Relaxed surfaces of CaLaLiWO6 (P-1)

Miller indices refer to the conventional cell with roughly a = 5.5 Å, b = 5.7 Å, c = 7.8 Å, alpha = 90.1°, beta = 90.2°, gamma = 90.1°. A slab's termination, or an adsorbate's site, needn't be the most stable one. Unless it was free, the lattice is the bulk crystal's, which may come from another functional.

A (01-1) slab (12 Ca, 12 La, 12 Li, 72 O and 12 W atoms), relaxed in r2SCAN:
120
Lattice="11.0135 0 0 -5.3723 9.6789 0 0 0 29.3571" pbc="T T F"
Li 2.651 0.025 8.286
Li 5.726 4.888 8.459
O 1.698 3.69 8.658
O 7.115 3.72 8.729
O 6.169 6.678 8.708
O 0.57 6.795 8.744
Ca 0.005 1.994 9.043
O -4.437 9.447 9.029
O 3.953 8.34 9.084
O -1.605 8.44 9.083
O 3.281 1.545 9.18
O 8.828 1.616 9.234
Ca 5.506 1.905 9.223
O 1.02 9.504 9.159
La 2.791 6.268 9.336
O 4.295 4.147 9.404
La -2.535 6.248 9.369
O -1.227 4.131 9.508
W 0.085 8.121 9.925
W 5.596 8.054 9.888
W 2.711 3.156 10.072
W 8.259 3.161 10.108
O 1.283 2.224 10.882
La 8.221 0.055 11.039
O 6.824 2.228 10.974
O 4.625 6.74 11.005
O -3.818 7.609 10.995
O 1.662 7.637 11.022
O 2.266 4.755 11.1
O 7.775 4.774 11.139
O -0.927 6.799 11.059
La 2.671 0.02 11.192
O 5.194 9.365 11.289
O -0.392 9.421 11.36
Ca 5.427 4.626 11.546
Ca -0.088 4.657 11.53
O 3.872 2.566 11.578
O 9.364 2.565 11.644
Li -2.785 6.357 12.431
Li 5.487 1.526 12.45
Li -0.051 1.567 12.473
Li 2.714 6.363 12.473
O 7.145 0.548 13.188
O 1.612 0.644 13.246
Ca 0.081 8.149 13.247
Ca 5.569 8.106 13.235
O 0.43 3.354 13.436
O 5.911 3.328 13.463
O -1.607 5.133 13.641
O 3.91 5.125 13.618
O -2.26 8.065 13.574
La 2.78 2.979 13.726
La 8.265 2.969 13.705
O 1.003 5.989 13.663
O 6.523 5.968 13.654
O 3.287 8.006 13.659
O 9.689 0.843 14.041
O 4.175 0.864 14.06
W -0.039 4.727 14.679
W 5.468 4.727 14.679
W -2.725 9.567 14.679
W 2.781 9.567 14.679
O -4.253 8.591 15.297
O 1.247 8.612 15.316
La -2.858 6.476 15.631
O 7.648 1.449 15.698
O -1.081 3.466 15.694
O 4.412 3.487 15.703
O 1.529 4.322 15.716
O 7.025 4.33 15.739
La 2.67 6.486 15.652
O 2.182 1.39 15.783
O -0.508 6.1 15.921
O 5.024 6.127 15.894
Ca -0.16 1.306 16.11
Ca 5.367 1.348 16.122
O -1.691 8.811 16.111
O 3.79 8.907 16.169
Li 2.706 3.098 16.926
Li 8.221 3.092 16.884
Li -0.027 7.888 16.884
Li 5.449 7.929 16.907
O 1.571 6.89 17.713
Ca 0.01 4.798 17.827
Ca 5.508 4.829 17.811
O 7.063 6.888 17.779
O 0.314 0.034 17.997
O 5.741 0.09 18.068
O 3.16 4.681 18.218
La -2.749 9.435 18.165
O 9.273 1.818 18.335
O 0.849 2.656 18.298
O -2.344 4.7 18.257
La 2.714 9.4 18.318
O 3.739 1.846 18.362
O 6.31 2.715 18.352
O 4.111 7.227 18.383
O -1.361 7.23 18.476
W 2.676 6.294 19.249
W -2.789 6.298 19.285
W -0.164 1.334 19.432
W 5.34 1.401 19.47
O 1.149 5.323 19.849
La 2.457 3.207 19.988
La 8.144 3.187 20.021
O 6.64 5.308 19.954
Ca 5.429 7.55 20.134
O 2.107 7.839 20.123
O -3.359 7.91 20.177
O 4.543 9.63 20.198
O 4.359 0.008 20.328
O 1.526 1.015 20.274
O 6.982 1.115 20.274
Ca -0.083 7.461 20.314
O -0.648 2.66 20.613
O 4.767 2.777 20.649
O 3.821 5.735 20.628
O -1.776 5.765 20.699
Li 5.21 4.567 20.898
Li -2.729 9.43 21.071

A (01-1) slab (6 Ca, 6 La, 6 Li, 36 O and 6 W atoms), relaxed in r2SCAN with the first 20 atoms held:
60
Lattice="5.5068 0 0 0.1344 9.6789 0 0 0 28.5718" pbc="T T F"
Li 5.458 1.538 12.392
Li 2.772 6.378 12.392
O 1.646 0.574 13.178
Ca 5.581 8.158 13.323
O 0.41 3.352 13.415
O 3.887 5.131 13.659
O 0.992 5.997 13.674
O 3.283 8.006 13.678
La 2.76 2.98 13.764
O 4.191 0.829 14.048
W 5.468 4.727 14.679
W 2.781 9.567 14.679
O 1.237 8.626 15.309
La 2.668 6.475 15.593
O 2.146 1.449 15.679
O 4.437 3.458 15.683
O 1.541 4.324 15.699
O 5.018 6.102 15.942
Ca 5.354 1.297 16.034
O 3.783 8.881 16.179
Li 2.669 0.003 8.237
Li 0.177 4.771 8.399
O 1.496 3.55 8.672
O 0.564 6.592 8.7
O 3.962 8.373 8.927
O 1.088 9.348 8.907
O 3.239 1.523 9.084
O 4.168 4.179 9.237
La 2.887 6.251 9.295
Ca 5.45 1.743 9.355
W 5.601 8.049 9.847
W 2.716 3.112 10.035
O 1.667 7.594 10.921
O 1.41 2.138 10.969
O 2.251 4.727 11.009
O 4.549 6.832 10.97
O 5.224 9.45 11.145
La 2.848 9.67 11.273
O 4.004 2.565 11.376
Ca 5.422 4.702 11.654
Li 2.573 3.036 17.115
Li 5.531 7.943 17.177
O 1.696 6.907 17.605
O 0.358 0.103 17.887
Ca 5.452 4.792 17.96
O 0.888 2.723 18.237
O 3.149 4.661 18.217
O 3.779 1.808 18.263
La 2.77 9.376 18.426
O 4.217 7.188 18.536
W 2.694 6.262 19.288
W 5.37 1.372 19.38
O 1.128 5.329 19.831
La 2.56 3.197 20.061
O 2.043 7.815 20.101
O 4.651 9.611 20.15
O 1.539 1.089 20.174
O 4.822 2.695 20.53
Ca 5.378 7.385 20.471
O 3.7 5.683 20.686

A (011) slab (6 Ca, 6 La, 6 Li, 36 O and 6 W atoms), relaxed in r2SCAN with the first 22 atoms held:
60
Lattice="5.5068 0 0 -0.097 9.6485 0 0 0 29.4003" pbc="T T F"
Li 5.324 1.738 12.407
Li 2.522 6.562 12.407
O 0.741 7.655 13.176
La 2.418 9.626 13.336
O 2.011 4.824 13.54
O 1.511 2.174 13.572
O 4.057 3.081 13.607
O 4.865 0.19 13.8
Ca 5.219 5.112 13.797
O 3.637 7.364 13.992
W 2.513 3.378 14.7
W 5.218 8.202 14.7
O 1.291 9.04 15.408
Ca 5.313 1.644 15.604
O 0.16 6.566 15.6
O 0.968 3.676 15.793
O 3.514 4.582 15.829
O 3.014 1.932 15.86
La 2.51 6.779 16.065
O 4.187 8.749 16.224
Li 2.503 0.194 16.994
Li 5.208 5.019 16.994
Li 5.292 8.3 8.342
O 1.104 4.661 8.772
O 1.506 8.577 8.916
O 4.083 9.52 9.027
O 2.004 1.685 9.116
O 4.896 6.659 9.194
O 3.949 3.987 9.349
La 2.59 6.514 9.294
Ca 5.281 1.81 9.513
W 2.566 0.191 9.963
W 5.371 4.937 10.072
O 0.282 3.388 11.129
O 1.244 5.911 11.051
O 1.058 0.399 11.204
O 3.639 1.297 11.237
Ca 5.266 8.024 11.181
O 2.956 8.277 11.176
La 2.652 3.478 11.449
O 4.09 5.555 11.488
La 2.386 3.334 17.919
O 1.005 1.327 18.052
O 1.373 5.469 18.116
O 4.741 3.382 18.239
O 3.931 6.305 18.15
O 1.915 8.155 18.208
O 3.842 0.819 18.385
Ca 5.077 8.325 18.404
W 5.142 1.856 19.368
W 2.413 6.604 19.417
Ca 5.185 5.053 19.801
La 2.417 0.17 20.126
O 0.898 2.987 20.227
O 0.124 0.297 20.299
O 2.96 5.07 20.326
O 0.849 6.912 20.303
O 3.47 7.832 20.317
O 3.703 2.224 20.551
Li 2.468 3.488 21.086

A (101) slab (12 Ca, 12 La, 12 Li, 72 O and 12 W atoms), relaxed in r2SCAN:
120
Lattice="11.0616 0 0 -5.4512 9.7871 0 0 0 29.1464" pbc="T T F"
Li 4.398 0.883 8.233
Li 9.767 0.706 8.314
O 0.415 0.004 8.55
O 8.523 4.424 8.618
O 0.245 9.425 8.623
O 3.188 4.748 8.675
O 3.049 9.293 8.815
O 0.26 4.454 8.991
O -3.334 7.489 9.036
O 4.734 2.493 9.085
La 3.893 7.065 9.24
O 2.954 0.309 9.284
La 1.233 2.32 9.289
O 9.823 2.205 9.439
Ca 6.979 2.942 9.44
Ca -1.066 7.628 9.369
O 5.723 5.069 9.5
O 1.502 7.203 9.569
W -1.312 4.127 9.884
W -3.992 8.987 9.868
W 1.532 9.098 9.908
W 4.206 4.068 10.031
O 6.999 1.036 10.646
O 5.591 7.987 10.609
O -1.274 5.859 10.71
O 2.734 3.095 10.854
O 0.99 0.702 11.083
O 3.692 5.608 11.147
La 4.343 1.037 11.248
O 8.265 3.779 11.201
Ca 1.324 5.432 11.176
La 7.252 6.021 11.153
O 0.052 8.71 11.209
Ca 9.714 0.636 11.306
O -0.066 3.503 11.423
O -2.882 8.377 11.426
O 2.812 8.571 11.381
O 5.311 3.354 11.518
Li 1.503 2.536 12.445
Li 4.307 7.41 12.417
Li 6.977 2.57 12.477
Li -1.235 7.455 12.473
O 8.75 1.618 13.137
O 5.89 6.211 13.113
O 0.537 6.493 13.089
O 3.025 1.322 13.18
Ca -3.88 9.273 13.347
O 5.746 1.196 13.373
La -1.37 3.938 13.353
Ca 4.364 4.42 13.391
O -2.478 6.129 13.419
La 1.45 8.821 13.367
O 4.839 9.188 13.478
O 2.021 4.247 13.559
O 0.257 1.898 13.932
O 3.1 6.751 13.931
O 7.121 3.957 14.033
O -1.173 8.85 14.018
W 4.273 0.901 14.573
W 9.804 0.901 14.573
W 1.547 5.795 14.573
W 7.078 5.795 14.573
O 4.268 2.74 15.128
O -4.027 7.633 15.113
O -0.005 4.839 15.216
O 2.837 9.692 15.214
O 1.073 7.343 15.587
O 9.317 2.402 15.668
O 5.572 5.461 15.728
O 2.8 0.606 15.773
Ca 6.975 2.316 15.8
La 1.644 2.769 15.779
Ca -1.27 7.17 15.756
La 4.465 7.652 15.793
O 10.857 0.184 16.009
O 5.52 0.481 15.966
O -2.795 5.378 16.033
O 2.557 5.097 16.057
Li 4.33 4.134 16.674
Li -1.213 4.179 16.729
Li -3.883 9.02 16.669
Li 1.592 9.054 16.701
O -2.217 8.236 17.629
O 5.977 3.213 17.721
O 3.16 8.087 17.723
Ca 9.893 1.167 17.84
O 0.282 3.018 17.765
La 4.202 0.765 17.898
O 3.042 2.879 17.938
O 5.891 7.811 17.946
La 6.904 5.569 17.994
O -0.598 5.982 18
Ca 1.77 6.158 17.971
O 7.556 1.101 18.064
O 0.361 8.495 18.293
O 4.368 5.73 18.436
O 1.546 0.767 18.501
O 8.565 3.603 18.537
W -1.112 7.521 19.115
W 1.562 2.492 19.239
W 7.086 2.603 19.278
W 4.406 7.462 19.262
O 1.592 4.387 19.578
O -2.629 6.52 19.647
Ca -3.885 8.648 19.707
O 4.333 9.385 19.708
Ca 4.161 3.962 19.778
O 5.592 1.494 19.863
La -0.798 4.525 19.907
La 1.861 9.269 19.857
O 6.428 4.101 20.11
O -1.64 9.097 20.061
O 2.834 7.135 20.155
O 0.045 2.297 20.331
O 2.85 2.164 20.523
O -0.094 6.841 20.471
O 5.633 7.166 20.528
O 8.131 1.798 20.596
Li 9.84 1.096 20.833
Li 4.148 0.919 20.913

A (10-1) slab (6 Ca, 6 La, 6 Li, 36 O and 6 W atoms), relaxed in r2SCAN with the first 22 atoms held:
60
Lattice="5.6406 0 0 -0.0866 9.5758 0 0 0 29.1758" pbc="T T F"
Li 5.584 1.577 12.332
Li 2.721 6.365 12.332
O 1.677 2.458 13.121
O 0.938 7.394 13.115
Ca 0.175 4.755 13.408
La 2.397 9.524 13.408
O 4.286 2.945 13.516
O 3.887 7.615 13.555
O 0.022 0.173 13.94
O 2.478 4.93 13.889
W 2.707 3.155 14.588
W 5.484 7.943 14.588
O 5.393 6.137 15.236
O 2.936 1.38 15.286
O 1.441 8.271 15.621
O 1.129 3.365 15.659
Ca 5.24 1.555 15.768
La 2.931 6.362 15.768
O 3.738 3.852 16.055
O 4.391 8.492 16.061
Li 5.471 4.732 16.844
Li 2.608 9.52 16.844
Li 2.663 3.279 8.266
O 1.041 4.122 8.568
O 1.905 8.732 8.623
O 3.92 4.416 9.017
La 2.465 6.417 9.122
Ca 0.336 1.379 9.287
O 2.655 1.744 9.285
O 4.497 9.263 9.259
O 0.063 6.525 9.4
W 5.558 4.731 9.945
W 2.839 9.544 9.98
O 5.52 2.978 10.76
O 2.967 7.787 10.863
O 1.587 5.122 11.001
O 1.275 0.246 11.085
Ca 5.306 7.972 11.232
La 3.06 3.182 11.314
O 4.519 5.293 11.488
O 3.838 0.756 11.569
O 0.888 0.912 17.612
O 1.582 5.619 17.655
Ca 0.099 7.936 17.834
La 2.383 3.117 17.915
O 3.826 1.122 18.119
O 4.174 6.123 18.159
O 5.53 3.283 18.32
O 2.346 8.103 18.369
W 5.504 1.542 19.162
W 2.535 6.333 19.233
O 2.827 4.597 19.831
O 5.329 9.282 19.804
Ca 5.103 4.705 19.947
La 2.885 0.018 20.031
O 1.488 1.901 20.005
O 0.844 6.534 20.066
O 4.425 2.122 20.515
O 3.447 7.228 20.623
Li 5.24 7.692 20.725
